Relaxed structures from a DFT study of an adlayer of CHC on Si-terminated CoSi2(111)

They can include metastable forms and reference structures, such as a clean host or a free molecule. Learned potentials proposed many of the starting structures, and made any amorphous part.

A slab (30 C, 36 Co, 15 H and 72 Si atoms), relaxed in rev-vdW-DF2 with the first 54 atoms held:
153
Lattice="11.3475 0 0 -5.6737 9.8272 0 0 0 30" pbc="T T F"
Si 0 2.184 6
Si 3.783 2.184 6
Si 7.565 2.184 6
Si -1.891 5.46 6
Si 1.891 5.46 6
Si 5.674 5.46 6
Si -3.782 8.735 6
Si 0 8.735 6
Si 3.783 8.735 6
Co 1.891 1.092 6.772
Co 5.674 1.092 6.772
Co 9.456 1.092 6.772
Co 0 4.368 6.772
Co 3.783 4.368 6.772
Co 7.565 4.368 6.772
Co -1.891 7.643 6.772
Co 1.891 7.643 6.772
Co 5.674 7.643 6.772
Si 0 0 7.544
Si 3.783 0 7.544
Si 7.565 0 7.544
Si -1.891 3.276 7.544
Si 1.891 3.276 7.544
Si 5.674 3.276 7.544
Si -3.783 6.552 7.544
Si 0 6.552 7.544
Si 3.783 6.552 7.544
Si 1.891 1.092 9.088
Si 5.674 1.092 9.088
Si 9.456 1.092 9.088
Si 0 4.368 9.088
Si 3.783 4.368 9.088
Si 7.565 4.368 9.088
Si -1.891 7.643 9.088
Si 1.891 7.643 9.088
Si 5.674 7.643 9.088
Co 0 0 9.861
Co 3.783 0 9.861
Co 7.565 0 9.861
Co -1.891 3.276 9.861
Co 1.891 3.276 9.861
Co 5.674 3.276 9.861
Co -3.783 6.552 9.861
Co 0 6.552 9.861
Co 3.783 6.552 9.861
Si 0 2.184 10.633
Si 3.783 2.184 10.633
Si 7.565 2.184 10.633
Si -1.891 5.46 10.633
Si 1.891 5.46 10.633
Si 5.674 5.46 10.633
Si -3.782 8.735 10.633
Si 0 8.735 10.633
Si 3.783 8.735 10.633
Si 7.522 0.035 12.169
Si -1.842 3.235 12.155
Si 1.922 3.308 12.17
Si 5.631 3.261 12.173
Si -3.74 6.476 12.165
Si 0.007 6.525 12.197
Si 3.773 6.628 12.166
Si -5.616 9.804 12.174
Si -1.909 9.787 12.196
Co 5.655 5.459 12.829
Co 7.532 2.224 12.915
Co 3.751 8.848 12.942
Co 0.09 2.143 12.969
Co 3.74 2.156 13.01
Co -1.902 5.329 13.024
Co 1.94 5.521 13.023
Co -3.783 8.605 13.004
Co -0.006 8.735 13.011
Si 9.456 1.233 13.693
Si 0.124 4.335 13.736
Si 3.768 4.362 13.727
Si 5.593 7.66 13.689
Si 1.93 0.973 13.807
Si 5.651 1.113 13.754
Si 7.487 4.375 13.798
Si -1.808 7.537 13.756
Si 1.895 7.72 13.792
Si 5.535 5.58 14.985
Si 0.149 2.164 15.233
Si 7.465 2.236 15.212
Si -1.583 5.39 15.216
Si -3.511 8.547 15.232
Si 3.647 9.082 15.17
Si 3.676 2.236 15.315
Si 0.117 8.887 15.34
Si 2.087 5.666 15.367
Co 9.458 1.445 16.019
Co 5.688 1.242 16.105
Co 0.327 4.381 16.081
Co 4.093 4.374 16.133
Co 4.917 7.455 16.066
Co -1.593 7.57 16.072
Co 1.862 0.941 16.171
Co 6.844 4.33 16.287
Co 2.194 7.836 16.252
C -1.03 3.03 16.713
C -2.857 5.345 16.686
C -4.577 7.96 16.703
Si 5.592 9.691 16.672
C 3.831 1.09 16.936
C 2.288 4.344 16.905
C 0.29 7.628 16.912
C 2.962 9.778 17.009
Si 8.559 3.358 17.28
Si 6.448 6.259 17.351
Si -0.25 5.95 17.535
Si -2.281 9.172 17.491
Si 1.613 2.678 17.562
C -2.122 6.136 17.633
C -4.17 9.139 17.624
Si 6.982 0.318 17.706
C 9.824 0.318 17.701
C -0.121 3.282 17.757
Si 5.356 3.465 17.788
Si 3.554 6.813 17.755
C 4.721 1.706 17.866
C 3.113 4.999 17.883
C 0.94 8.342 17.922
H -2.549 6.444 18.594
H 9.794 0.822 18.674
H -0.461 3.691 18.713
H -4.528 9.166 18.669
H 4.855 1.216 18.839
H 3.213 4.517 18.863
H 1.132 7.885 18.898
C 8.66 3.455 19.096
C 6.604 6.503 19.153
C -1.715 8.941 19.235
C 2.149 2.316 19.288
C 0.366 5.811 19.279
C 7.161 0.837 19.47
C 3.615 7.503 19.454
C 5.379 3.815 19.593
C 8.771 3.812 20.253
C 6.832 6.906 20.278
C -1.34 8.615 20.348
C 2.337 1.904 20.419
C 0.803 5.579 20.392
C 3.582 8.017 20.558
C 7.14 0.926 20.683
C 5.202 3.92 20.792
H 8.842 4.103 21.281
H 7.005 7.238 21.281
H -0.966 8.324 21.308
H 2.553 1.537 21.402
H 1.224 5.374 21.356
H 3.559 8.488 21.519
H 7.141 1.082 21.743
H 5.073 4.059 21.846

A slab (34 C, 36 Co, 17 H and 72 Si atoms), relaxed in rev-vdW-DF2 with the first 54 atoms held:
159
Lattice="11.3475 0 0 -5.6737 9.8272 0 0 0 30" pbc="T T F"
Si 0 2.184 6
Si 3.783 2.184 6
Si 7.565 2.184 6
Si -1.891 5.46 6
Si 1.891 5.46 6
Si 5.674 5.46 6
Si -3.782 8.735 6
Si 0 8.735 6
Si 3.783 8.735 6
Co 1.891 1.092 6.772
Co 5.674 1.092 6.772
Co 9.456 1.092 6.772
Co 0 4.368 6.772
Co 3.783 4.368 6.772
Co 7.565 4.368 6.772
Co -1.891 7.643 6.772
Co 1.891 7.643 6.772
Co 5.674 7.643 6.772
Si 0 0 7.544
Si 3.783 0 7.544
Si 7.565 0 7.544
Si -1.891 3.276 7.544
Si 1.891 3.276 7.544
Si 5.674 3.276 7.544
Si -3.783 6.552 7.544
Si 0 6.552 7.544
Si 3.783 6.552 7.544
Si 1.891 1.092 9.088
Si 5.674 1.092 9.088
Si 9.456 1.092 9.088
Si 0 4.368 9.088
Si 3.783 4.368 9.088
Si 7.565 4.368 9.088
Si -1.891 7.643 9.088
Si 1.891 7.643 9.088
Si 5.674 7.643 9.088
Co 0 0 9.861
Co 3.783 0 9.861
Co 7.565 0 9.861
Co -1.891 3.276 9.861
Co 1.891 3.276 9.861
Co 5.674 3.276 9.861
Co -3.783 6.552 9.861
Co 0 6.552 9.861
Co 3.783 6.552 9.861
Si 0 2.184 10.633
Si 3.783 2.184 10.633
Si 7.565 2.184 10.633
Si -1.891 5.46 10.633
Si 1.891 5.46 10.633
Si 5.674 5.46 10.633
Si -3.782 8.735 10.633
Si 0 8.735 10.633
Si 3.783 8.735 10.633
Si 3.799 0.024 12.188
Si -1.851 3.237 12.168
Si 5.643 3.247 12.17
Si 1.909 3.315 12.195
Si -3.733 6.488 12.165
Si 0.018 6.58 12.198
Si 3.76 6.571 12.171
Si -5.639 9.789 12.173
Si 1.841 9.817 12.186
Co 5.671 5.428 12.847
Co 7.538 2.183 12.908
Co -3.713 8.656 12.904
Co 0.049 2.13 12.952
Co 3.764 2.207 13.021
Co -1.833 5.411 12.966
Co 1.901 5.528 13.043
Co 3.75 8.753 12.961
Co -0.049 8.763 13.086
Si 5.689 7.609 13.581
Si 1.938 1.031 13.744
Si 9.464 1.113 13.704
Si 0.075 4.313 13.744
Si 7.6 4.355 13.672
Si 5.641 1.159 13.835
Si 3.786 4.429 13.762
Si -1.861 7.564 13.866
Si 1.844 7.738 13.855
Si 7.531 2.183 15.141
Si 5.755 5.412 15.072
Si -3.747 8.637 15.132
Si 0.09 2.119 15.219
Si -1.727 5.357 15.245
Si 3.711 8.751 15.244
Si 3.736 2.375 15.301
Si 1.783 5.657 15.348
Si -0.186 8.927 15.405
Co 5.584 7.625 15.819
Co 9.451 1.216 16.002
Co 7.61 4.352 15.969
Co 1.879 0.963 16.109
Co 0.121 4.295 16.097
Co 3.852 4.698 16.128
Co 5.661 1.368 16.262
Co -1.987 7.563 16.309
Co 1.884 7.891 16.306
Si 5.676 9.698 16.648
C -1.101 2.801 16.802
C 3.759 1.175 16.918
C 6.504 3.051 16.876
C 2.072 4.286 16.866
C -2.789 5.643 16.922
C 0.007 7.673 16.915
C 5.269 5.918 16.963
C -4.026 7.934 16.963
C 2.993 9.539 17.031
Si 8.531 3.066 17.548
Si -0.165 5.906 17.533
Si 1.572 2.613 17.554
C 4.726 7.126 17.561
Si -2.253 9.317 17.603
C 9.857 0.154 17.678
Si 4.969 3.715 17.704
Si 6.944 6.259 17.659
C -4.118 9.259 17.722
C -0.176 3.114 17.799
C 4.362 1.954 17.916
C 6.974 2.021 17.89
C 2.777 5.038 17.854
C -1.927 6.159 17.895
Si 7.182 0.161 18.041
Si 2.963 6.901 18
C 0.683 8.343 17.977
H 5.277 7.57 18.409
H 9.834 0.648 18.66
H -0.492 3.522 18.764
H 2.976 4.523 18.81
H -4.484 9.278 18.762
H 4.572 1.48 18.885
H 6.592 2.263 18.896
H -2.259 6.525 18.871
H 0.737 7.835 18.951
C 2.078 2.306 19.313
C 8.718 3.649 19.276
C 0.487 5.691 19.256
C -1.662 9.128 19.337
C 5.217 4.12 19.485
C 6.988 6.501 19.486
C 3.104 7.288 19.8
C 7.52 0.316 19.87
C 0.685 5.424 20.429
C 2.189 1.989 20.485
C 8.815 3.936 20.453
C -1.309 8.867 20.473
C 7.038 7.042 20.576
C 5.195 4.099 20.702
C 7.601 0.641 21.04
C 3.452 7.455 20.954
H 0.938 5.19 21.443
H 2.341 1.701 21.506
H 8.899 4.234 21.478
H -0.943 8.637 21.453
H -4.274 7.484 21.551
H 5.213 4.153 21.771
H 3.722 7.634 21.975
H 7.699 0.9 22.074

A slab (34 C, 36 Co, 17 H and 72 Si atoms), relaxed in rev-vdW-DF2 with the first 54 atoms held:
159
Lattice="11.3475 0 0 -5.6737 9.8272 0 0 0 30" pbc="T T F"
Si 0 2.184 6
Si 3.783 2.184 6
Si 7.565 2.184 6
Si -1.891 5.46 6
Si 1.891 5.46 6
Si 5.674 5.46 6
Si -3.782 8.735 6
Si 0 8.735 6
Si 3.783 8.735 6
Co 1.891 1.092 6.772
Co 5.674 1.092 6.772
Co 9.456 1.092 6.772
Co 0 4.368 6.772
Co 3.783 4.368 6.772
Co 7.565 4.368 6.772
Co -1.891 7.643 6.772
Co 1.891 7.643 6.772
Co 5.674 7.643 6.772
Si 0 0 7.544
Si 3.783 0 7.544
Si 7.565 0 7.544
Si -1.891 3.276 7.544
Si 1.891 3.276 7.544
Si 5.674 3.276 7.544
Si -3.783 6.552 7.544
Si 0 6.552 7.544
Si 3.783 6.552 7.544
Si 1.891 1.092 9.088
Si 5.674 1.092 9.088
Si 9.456 1.092 9.088
Si 0 4.368 9.088
Si 3.783 4.368 9.088
Si 7.565 4.368 9.088
Si -1.891 7.643 9.088
Si 1.891 7.643 9.088
Si 5.674 7.643 9.088
Co 0 0 9.861
Co 3.783 0 9.861
Co 7.565 0 9.861
Co -1.891 3.276 9.861
Co 1.891 3.276 9.861
Co 5.674 3.276 9.861
Co -3.783 6.552 9.861
Co 0 6.552 9.861
Co 3.783 6.552 9.861
Si 0 2.184 10.633
Si 3.783 2.184 10.633
Si 7.565 2.184 10.633
Si -1.891 5.46 10.633
Si 1.891 5.46 10.633
Si 5.674 5.46 10.633
Si -3.782 8.735 10.633
Si 0 8.735 10.633
Si 3.783 8.735 10.633
Si 3.774 0.022 12.212
Si -1.848 3.22 12.167
Si 5.641 3.244 12.161
Si 1.903 3.298 12.178
Si -3.72 6.525 12.173
Si 0.004 6.594 12.187
Si 3.781 6.587 12.153
Si -5.622 9.796 12.181
Si 1.861 9.805 12.171
Co 5.696 5.442 12.825
Co 7.522 2.156 12.921
Co -1.833 5.404 12.946
Co 3.777 8.749 12.937
Co 0.066 2.124 12.977
Co 1.892 5.532 12.976
Co -3.751 8.679 12.998
Co 3.745 2.242 13.084
Co -0.038 8.773 13.094
Si 7.604 4.333 13.639
Si 9.469 1.108 13.686
Si 0.084 4.311 13.695
Si 3.775 4.516 13.688
Si 5.67 7.607 13.663
Si 1.968 0.996 13.85
Si 5.617 1.133 13.83
Si -1.876 7.565 13.816
Si 1.872 7.72 13.782
Si 5.8 5.376 15.016
Si 0.105 1.947 15.241
Si 7.499 2.087 15.157
Si -1.726 5.235 15.197
Si 3.728 8.782 15.183
Si 3.951 2.643 15.257
Si 1.817 5.617 15.259
Si -3.808 8.457 15.321
Si -0.074 8.824 15.4
Co 7.602 4.259 15.929
Co 9.426 1.162 16.006
Co 0.181 4.204 16.034
Co 5.444 7.413 15.999
Co 3.889 4.911 16.12
Co -1.868 7.447 16.169
Co 1.986 7.795 16.214
Co 1.806 0.761 16.346
Co 5.589 1.274 16.399
C -0.975 2.728 16.714
C 3.574 1.605 16.766
C 2.083 4.274 16.842
C -2.795 5.71 16.794
Si 5.568 9.483 16.78
C 6.512 3.011 16.907
C 0.145 7.444 16.851
Si -1.902 9.492 17.043
C 2.876 9.511 17.004
C 5.255 5.892 17.289
Si 7.019 6.55 17.317
Si 8.556 2.857 17.434
Si -0.148 5.722 17.535
C 9.717 0.098 17.689
Si 1.642 2.602 17.669
Si 5.09 3.909 17.749
C -0.128 3.097 17.773
C 2.718 5.078 17.832
C -1.896 6.07 17.807
C 6.89 1.968 17.899
C 4.274 2.181 17.86
C 4.671 7.074 17.871
C 0.803 8.115 17.934
Si 7.035 0.065 18.003
C 1.265 0.29 18.091
Si 2.871 6.919 18.137
H 9.683 0.591 18.671
H -0.534 3.478 18.715
H 5.218 7.586 18.672
H 4.299 1.656 18.821
H 3.023 4.551 18.757
H -2.213 6.486 18.764
H 6.524 2.206 18.91
H 0.747 7.64 18.926
C -1.631 9.292 18.85
C 7.188 6.949 19.117
C 8.756 3.478 19.15
C 0.983 0.085 19.275
C 0.386 5.573 19.304
C 2.2 2.644 19.452
C 5.347 4.183 19.553
C 7.328 0.226 19.845
C 2.953 7.202 19.965
C -1.398 9.031 20.018
C 8.789 3.824 20.316
C 7.249 7.006 20.331
H -4.957 9.725 20.295
C 0.487 5.441 20.51
C 2.44 2.695 20.645
C 5.402 4.279 20.764
C 7.448 0.53 21.018
H -1.153 8.81 21.036
C 3.292 7.305 21.13
H 8.829 4.163 21.331
H -4.04 7.081 21.398
H 0.659 5.323 21.56
H 2.686 2.743 21.686
H 5.467 4.39 21.827
H 7.575 0.768 22.054
H 3.538 7.423 22.165

A slab (34 C, 36 Co, 17 H and 72 Si atoms), relaxed in rev-vdW-DF2 with the first 54 atoms held:
159
Lattice="11.3475 0 0 -5.6737 9.8272 0 0 0 30" pbc="T T F"
Si 0 2.184 6
Si 3.783 2.184 6
Si 7.565 2.184 6
Si -1.891 5.46 6
Si 1.891 5.46 6
Si 5.674 5.46 6
Si -3.782 8.735 6
Si 0 8.735 6
Si 3.783 8.735 6
Co 1.891 1.092 6.772
Co 5.674 1.092 6.772
Co 9.456 1.092 6.772
Co 0 4.368 6.772
Co 3.783 4.368 6.772
Co 7.565 4.368 6.772
Co -1.891 7.643 6.772
Co 1.891 7.643 6.772
Co 5.674 7.643 6.772
Si 0 0 7.544
Si 3.783 0 7.544
Si 7.565 0 7.544
Si -1.891 3.276 7.544
Si 1.891 3.276 7.544
Si 5.674 3.276 7.544
Si -3.783 6.552 7.544
Si 0 6.552 7.544
Si 3.783 6.552 7.544
Si 1.891 1.092 9.088
Si 5.674 1.092 9.088
Si 9.456 1.092 9.088
Si 0 4.368 9.088
Si 3.783 4.368 9.088
Si 7.565 4.368 9.088
Si -1.891 7.643 9.088
Si 1.891 7.643 9.088
Si 5.674 7.643 9.088
Co 0 0 9.861
Co 3.783 0 9.861
Co 7.565 0 9.861
Co -1.891 3.276 9.861
Co 1.891 3.276 9.861
Co 5.674 3.276 9.861
Co -3.783 6.552 9.861
Co 0 6.552 9.861
Co 3.783 6.552 9.861
Si 0 2.184 10.633
Si 3.783 2.184 10.633
Si 7.565 2.184 10.633
Si -1.891 5.46 10.633
Si 1.891 5.46 10.633
Si 5.674 5.46 10.633
Si -3.782 8.735 10.633
Si 0 8.735 10.633
Si 3.783 8.735 10.633
Si 3.775 0.022 12.212
Si -1.848 3.22 12.167
Si 5.641 3.244 12.161
Si 1.904 3.297 12.178
Si -3.719 6.524 12.173
Si 0.005 6.593 12.187
Si 3.782 6.587 12.153
Si -5.621 9.795 12.181
Si 1.862 9.804 12.171
Co 5.696 5.442 12.825
Co 7.522 2.156 12.921
Co -1.833 5.404 12.945
Co 3.778 8.749 12.936
Co 0.067 2.123 12.977
Co 1.893 5.531 12.976
Co -3.75 8.678 12.998
Co 3.746 2.241 13.084
Co -0.037 8.772 13.095
Si 7.605 4.332 13.639
Si 9.47 1.108 13.685
Si 0.085 4.311 13.695
Si 3.776 4.515 13.688
Si 5.671 7.606 13.662
Si 1.969 0.995 13.85
Si 5.618 1.132 13.83
Si -1.875 7.565 13.816
Si 1.873 7.719 13.781
Si 5.8 5.375 15.016
Si 0.107 1.946 15.241
Si 7.5 2.087 15.157
Si -1.725 5.234 15.197
Si 3.73 8.782 15.182
Si 3.952 2.641 15.257
Si 1.818 5.615 15.259
Si -3.806 8.455 15.322
Si -0.071 8.822 15.401
Co 7.603 4.258 15.928
Co 9.428 1.161 16.005
Co 0.183 4.203 16.034
Co 5.444 7.412 15.999
Co 3.889 4.909 16.121
Co -1.865 7.446 16.169
Co 1.989 7.792 16.212
Co 1.808 0.76 16.346
Co 5.591 1.272 16.4
C -0.973 2.727 16.713
C 3.575 1.603 16.766
C 2.084 4.273 16.842
C -2.794 5.709 16.794
Si 5.57 9.483 16.778
C 6.514 3.01 16.907
C 0.149 7.441 16.851
Si -1.9 9.49 17.043
C 2.878 9.511 17.001
C 5.256 5.892 17.29
Si 7.02 6.549 17.316
Si 8.557 2.855 17.433
Si -0.147 5.719 17.536
C 9.718 0.097 17.686
Si 1.643 2.599 17.67
Si 5.091 3.907 17.749
C -0.127 3.096 17.773
C 2.718 5.076 17.832
C -1.895 6.069 17.807
C 6.892 1.966 17.899
C 4.276 2.179 17.86
C 4.67 7.073 17.872
C 0.809 8.111 17.934
Si 7.037 0.062 18.001
C 1.265 0.292 18.091
Si 2.871 6.917 18.14
H 9.684 0.588 18.669
H -0.534 3.476 18.715
H 5.218 7.586 18.672
H 4.302 1.654 18.82
H 3.025 4.548 18.757
H -2.212 6.484 18.764
C -1.628 9.291 18.85
H 6.526 2.203 18.91
H 0.75 7.637 18.927
C 8.757 3.478 19.148
C 7.189 6.954 19.115
C 0.985 0.093 19.276
C 0.387 5.57 19.305
C 2.203 2.642 19.453
C 5.349 4.183 19.553
C 7.334 0.223 19.842
C 2.956 7.196 19.969
C -1.391 9.028 20.017
C 8.789 3.828 20.313
C 7.252 7.019 20.328
H -4.954 9.737 20.297
C 0.49 5.438 20.511
C 2.448 2.693 20.645
C 5.409 4.284 20.763
C 7.46 0.525 21.015
H -1.143 8.805 21.034
C 3.299 7.294 21.133
H 8.828 4.171 21.327
H -4.034 7.105 21.394
H 0.664 5.32 21.561
H 2.698 2.739 21.685
H 5.48 4.399 21.825
H 7.591 0.761 22.052
H 3.551 7.406 22.167

A slab (36 Co and 72 Si atoms), relaxed in rev-vdW-DF2 with the first 54 atoms held:
108
Lattice="11.3475 0 0 -5.6737 9.8272 0 0 0 30" pbc="T T F"
Si 0 2.184 6
Si 3.783 2.184 6
Si 7.565 2.184 6
Si -1.891 5.46 6
Si 1.891 5.46 6
Si 5.674 5.46 6
Si -3.782 8.735 6
Si 0 8.735 6
Si 3.783 8.735 6
Co 1.891 1.092 6.772
Co 5.674 1.092 6.772
Co 9.456 1.092 6.772
Co 0 4.368 6.772
Co 3.783 4.368 6.772
Co 7.565 4.368 6.772
Co -1.891 7.643 6.772
Co 1.891 7.643 6.772
Co 5.674 7.643 6.772
Si 0 0 7.544
Si 3.783 0 7.544
Si 7.565 0 7.544
Si -1.891 3.276 7.544
Si 1.891 3.276 7.544
Si 5.674 3.276 7.544
Si -3.783 6.552 7.544
Si 0 6.552 7.544
Si 3.783 6.552 7.544
Si 1.891 1.092 9.088
Si 5.674 1.092 9.088
Si 9.456 1.092 9.088
Si 0 4.368 9.088
Si 3.783 4.368 9.088
Si 7.565 4.368 9.088
Si -1.891 7.643 9.088
Si 1.891 7.643 9.088
Si 5.674 7.643 9.088
Co 0 0 9.861
Co 3.783 0 9.861
Co 7.565 0 9.861
Co -1.891 3.276 9.861
Co 1.891 3.276 9.861
Co 5.674 3.276 9.861
Co -3.783 6.552 9.861
Co 0 6.552 9.861
Co 3.783 6.552 9.861
Si 0 2.184 10.633
Si 3.783 2.184 10.633
Si 7.565 2.184 10.633
Si -1.891 5.46 10.633
Si 1.891 5.46 10.633
Si 5.674 5.46 10.633
Si -3.782 8.735 10.633
Si 0 8.735 10.633
Si 3.783 8.735 10.633
Si -1.855 3.255 12.193
Si 1.927 3.255 12.193
Si 5.71 3.255 12.193
Si -3.746 6.531 12.193
Si 0.036 6.531 12.193
Si 3.819 6.531 12.193
Si -5.638 9.806 12.193
Si -1.855 9.806 12.193
Si 1.927 9.806 12.193
Co 0.033 2.165 12.938
Co 3.815 2.165 12.938
Co 7.598 2.165 12.938
Co -1.858 5.441 12.938
Co 1.924 5.441 12.938
Co 5.707 5.441 12.938
Co -3.75 8.716 12.938
Co 0.033 8.716 12.938
Co 3.816 8.716 12.938
Si 1.919 1.076 13.713
Si 5.701 1.076 13.713
Si 9.484 1.076 13.713
Si 0.028 4.352 13.713
Si 3.81 4.352 13.713
Si 7.593 4.352 13.713
Si -1.864 7.627 13.713
Si 1.919 7.628 13.713
Si 5.701 7.627 13.713
Si 0.029 2.167 15.256
Si 3.812 2.167 15.256
Si 7.594 2.167 15.255
Si -1.862 5.443 15.256
Si 1.92 5.443 15.256
Si 5.703 5.443 15.256
Si -3.753 8.719 15.256
Si 0.029 8.719 15.255
Si 3.812 8.719 15.256
Co 1.919 1.076 16.015
Co 5.701 1.076 16.015
Co 9.484 1.076 16.015
Co 0.027 4.352 16.015
Co 3.81 4.352 16.015
Co 7.592 4.352 16.015
Co -1.864 7.628 16.015
Co 1.919 7.628 16.015
Co 5.701 7.628 16.016
Si -1.869 3.263 16.694
Si 1.913 3.263 16.694
Si 5.696 3.263 16.694
Si -3.76 6.539 16.695
Si 0.022 6.539 16.694
Si 3.805 6.539 16.695
Si -5.652 9.815 16.695
Si -1.869 9.815 16.695
Si 1.913 9.814 16.694
